Relaxed structures: Fm-3m NaCl(100) on Pnnm FeP2(101)

2 cells of NaCl(100) on 1 of FeP2(101), with [010] along [10-1]; the film is strained by +1.2% and +1.2% in the plane and −0.2% along its normal. The learned potential PET-MAD placed the film on the substrate, for up to three pairs of terminations. DFT then relaxed up to 6 Å on each side of the interface, with the rest of the substrate held and the rest of the film rigid, and the same atoms of each slab alone.

The interface (14 Cl, 20 Fe, 14 Na and 40 P atoms), relaxed in r2SCAN+rVV10:
88
Lattice="5.6158 0 0 0 5.6211 0 0 0 56" pbc="T T F"
P 2.589 4.847 7.55
P 5.399 3.595 7.551
Fe 3.391 2.865 7.896
Fe 0.584 5.574 7.894
P 4.145 0.76 8.034
P 1.336 2.056 8.034
P 4.111 3.536 9.791
P 1.305 4.899 9.789
Fe 4.841 0.008 10.199
Fe 2.03 2.805 10.198
P 2.793 0.748 10.578
P 5.598 2.064 10.579
P 2.808 3.545 12.136
P 0 4.886 12.136
Fe 3.544 0 12.542
Fe 0.736 2.811 12.542
P 1.471 0.735 12.947
P 4.279 2.076 12.947
P 1.499 3.545 14.51
P 4.307 4.886 14.51
Fe 2.235 0 14.916
Fe 5.043 2.811 14.916
P 0.163 0.735 15.322
P 2.971 2.076 15.322
P 0.191 3.545 16.885
P 2.999 4.886 16.885
Fe 0.927 0 17.29
Fe 3.735 2.811 17.29
P 4.47 0.735 17.696
P 1.662 2.076 17.696
P 4.498 3.545 19.259
P 1.69 4.886 19.259
Fe 5.234 0 19.664
Fe 2.426 2.811 19.664
P 3.162 0.735 20.07
P 0.354 2.076 20.07
P 3.19 3.545 21.633
P 0.382 4.886 21.633
Fe 3.925 0 22.038
Fe 1.117 2.811 22.038
P 1.853 0.735 22.444
P 4.661 2.076 22.444
P 1.881 3.545 24.007
P 4.689 4.886 24.007
Fe 2.617 0 24.412
Fe 5.425 2.811 24.412
P 0.55 0.731 24.817
P 3.358 2.08 24.817
P 0.563 3.553 26.378
P 3.371 4.879 26.378
Fe 4.118 2.822 26.792
Fe 1.309 5.61 26.792
P 4.845 0.737 27.177
P 2.037 2.074 27.175
P 4.822 3.566 28.863
P 2.014 4.866 28.861
Fe 5.572 0.056 29.118
Fe 2.763 2.755 29.114
P 3.545 0.77 29.404
P 0.738 2.044 29.407
Cl 3.113 2.854 32.303
Cl 0.303 5.556 32.285
Na 3.104 0.005 32.363
Na 0.297 2.784 32.364
Cl 3.09 0.003 35.103
Cl 0.282 2.789 35.104
Na 3.089 2.813 35.092
Na 0.281 5.599 35.087
Na 0.278 2.801 37.873
Cl 3.086 2.801 37.873
Cl 0.278 5.612 37.873
Na 3.086 5.612 37.873
Cl 0.278 2.801 40.641
Na 3.086 2.801 40.641
Na 0.278 5.612 40.641
Cl 3.086 5.612 40.641
Na 0.278 2.801 43.41
Cl 3.086 2.801 43.41
Cl 0.278 5.612 43.41
Na 3.086 5.612 43.41
Cl 0.281 2.802 46.167
Na 3.099 2.808 46.197
Na 0.291 5.619 46.197
Cl 3.088 5.612 46.167
Na 0.283 2.804 48.895
Na 3.091 5.614 48.895
Cl 3.09 2.801 48.998
Cl 0.282 5.612 48.998

The strained slab of Fm-3m NaCl(100) alone (14 Cl and 14 Na atoms), relaxed in r2SCAN+rVV10:
28
Lattice="5.6158 0 0 0 5.6211 0 0 0 30.24" pbc="T T F"
Cl 2.979 2.793 6.764
Cl 0.173 5.603 6.77
Na 0.172 2.785 6.877
Na 2.98 5.603 6.876
Cl 0.172 2.795 9.595
Na 2.978 2.794 9.556
Na 0.178 5.609 9.567
Cl 2.983 5.606 9.594
Na 0.17 2.797 12.351
Cl 2.978 2.797 12.351
Cl 0.17 5.608 12.351
Na 2.978 5.608 12.351
Cl 0.17 2.797 15.12
Na 2.978 2.797 15.12
Na 0.17 5.608 15.12
Cl 2.978 5.608 15.12
Na 0.17 2.797 17.889
Cl 2.978 2.797 17.889
Cl 0.17 5.608 17.889
Na 2.978 5.608 17.889
Cl 0.173 2.797 20.645
Cl 2.981 5.608 20.645
Na 2.991 2.804 20.676
Na 0.183 5.615 20.676
Na 0.175 2.799 23.374
Na 2.983 5.61 23.374
Cl 2.982 2.797 23.476
Cl 0.174 5.608 23.476
